Relaxed structures from a DFT study of an O vacancy in amorphous In-Ga oxide (In:Ga = 2:1)

They can include metastable forms and reference structures, such as a clean host or a free molecule. Learned potentials proposed many of the starting structures, and made any amorphous part.

A periodic cell (Ga24In48O107), relaxed in HSE06:
179
Lattice="13.2815 0 0 0 13.2815 0 0 0 13.2815" pbc="T T T"
O 8.4 4.809 0.023
O 5.52 3.849 0.137
O 10.071 8.392 0.089
Ga 7.057 12.038 0.143
O 3.251 0.608 0.235
In 8.667 1.548 0.176
Ga 1.739 1.688 0.249
O 12.746 9.2 0.151
In 0.131 11.168 0.214
In 10.021 6.246 0.256
In 3.635 11.958 0.36
O 8.783 12.714 0.384
In 11.991 0.851 0.458
In 4.92 1.849 0.515
In 3.17 4.929 0.588
O 7.008 7.648 0.58
In 3.316 8.625 0.6
Ga 12.737 4.188 0.67
O 4.413 6.654 0.709
O 0.085 2.421 0.759
O 2.169 10.636 0.889
O 2.909 2.93 1.221
Ga 7.051 4.272 1.173
O 5.492 12.029 1.163
O 10.447 1.851 1.366
O 12.253 6.801 1.418
In 8.531 8.731 1.541
O 11.689 12.336 1.553
O 7.613 2.556 1.656
O 7.696 10.684 1.668
O 4.766 9.198 1.907
In 11.811 8.763 1.968
In 9.547 11.811 2.151
O 9.656 6.837 2.259
O 2.126 8.11 2.336
O 12.038 4.288 2.373
In 5.649 7.296 2.361
O 5.117 1.437 2.547
O 2.604 5.136 2.545
O 13.192 10.426 2.519
O 6.733 5.425 2.565
O 10.092 9.74 2.675
In 5.817 10.751 2.779
In 1.96 10.121 2.939
In 10.785 2.83 3.145
In 7.06 1.206 3.195
Ga 2.775 3.313 3.18
O 8.807 0.14 3.265
Ga 12.388 11.934 3.287
In 11.47 5.992 3.379
Ga 2.622 6.726 3.437
O 7.274 8.185 3.388
O 2.363 1.367 3.472
O 3.581 11.437 3.591
In 4.029 0.17 3.765
In 8.309 6.269 3.75
O 9.682 4.639 3.946
O 4.392 6.892 4.004
O 11.924 7.974 4.002
O 6.191 12.619 3.978
O 12.316 1.713 4.133
O 10.76 11.732 4.149
O 1.299 3.443 4.343
O 4.268 3.716 4.315
O 0.479 12.552 4.319
Ga 0.853 1.522 4.505
O 1.395 6.527 4.794
O 5.8 10.08 4.773
O 6.985 2.448 4.868
In 10.597 9.525 4.854
O 1.883 9.724 4.965
In 9.709 0.04 5.097
O 9.99 2.189 5.055
Ga 7.338 8.888 5.171
O 12.281 5.206 5.3
In 5.115 5.443 5.291
O 9.037 7.789 5.277
Ga 5.214 2.543 5.378
Ga 0.829 4.838 5.393
In 8.572 3.68 5.536
O 7.241 5.458 5.515
In 0.285 8.175 5.547
O 8.186 10.564 5.518
Ga 6.699 11.761 5.519
O 12.651 10.057 5.612
In 3.763 10.625 5.635
Ga 0.759 11.222 5.625
O 4.524 0.903 5.675
Ga 11.841 1.897 5.97
O 0.446 1.49 6.342
O 8.144 12.844 6.516
O 11.115 0.316 6.564
O 2.186 11.904 6.581
O 3.85 6.021 6.847
O 11.913 7.526 6.845
O 6.787 8.164 6.819
O 5.353 11.685 6.842
O 5.124 3.65 6.87
Ga 11.476 5.683 6.888
O 4.11 9.128 6.936
O 10.337 10.045 6.886
O 9.741 5.038 7.024
O 1.285 4.451 7.137
In 8.309 6.706 7.096
Ga 8.891 11.084 7.292
O 11.653 3.181 7.358
Ga 3.203 7.647 7.416
O 1.393 7.873 7.39
O 8.351 2.852 7.568
In 4.708 0.199 7.703
In 1.262 0.155 7.769
In 3.283 4.281 7.902
Ga 11.009 8.747 7.94
O 2.98 1.243 8.106
In 5.83 9.607 8.06
O 13.061 11.946 8.154
In 8.303 0.724 8.3
Ga 10.011 3.427 8.273
O 6.251 1.377 8.542
In 6.519 3.567 8.499
O 9.58 7.715 8.48
O 7.624 10.591 8.527
In 11.485 13.253 8.546
In 0.129 3.341 8.58
O 12.126 5.586 8.636
O 7.347 5.607 8.702
O 9.71 12.155 8.692
In 0.11 7.22 8.896
O 10.14 1.568 9.052
O 3.999 7.575 9.121
O 13.205 1.216 9.213
O 12.333 9.04 9.207
O 2.171 3.401 9.426
O 4.813 4.53 9.438
In 5.677 6.52 9.502
O 4.834 10.445 9.627
In 0.263 10.752 9.738
O 4.405 13.108 9.912
O 2.144 10.024 10.009
O 9.895 3.96 10.083
O 6.642 8.392 10.102
In 2.979 1.497 10.203
O 1.544 6.509 10.154
O 7.968 0.127 10.322
In 8.648 8.052 10.273
In 8.434 11.39 10.32
Ga 3.354 11.518 10.284
O 1.703 12.745 10.278
O 12.945 3.956 10.536
O 6.882 3.252 10.644
In 11.416 5.36 10.745
In 2.793 8.139 10.681
In 6.134 0.971 10.775
O 9.649 9.774 10.762
Ga 0.317 0.65 11.104
In 10.028 1.929 11.108
In 1.549 4.574 11.097
In 8.154 4.775 11.222
Ga 5.544 9.938 11.242
O 9.436 6.419 11.285
O 4.543 2.216 11.409
Ga 5.096 4.038 11.379
O 12.22 7.251 11.354
O 6.164 5.801 11.469
O 12.522 10.968 11.511
O 11.8 0.857 11.623
O 1.537 1.991 11.669
In 11.358 9.177 11.782
O 3.451 4.845 11.852
O 6.986 10.946 11.868
O 4.037 11.007 11.934
O 4.672 8.435 11.985
O 1.976 7.965 12.544
Ga 5.742 7.081 12.713
O 11.358 4.79 12.833
O 6.517 0.674 12.852
In 0.19 7.129 13.05
O 0.575 13.19 13.1
O 0.949 5.109 13.186
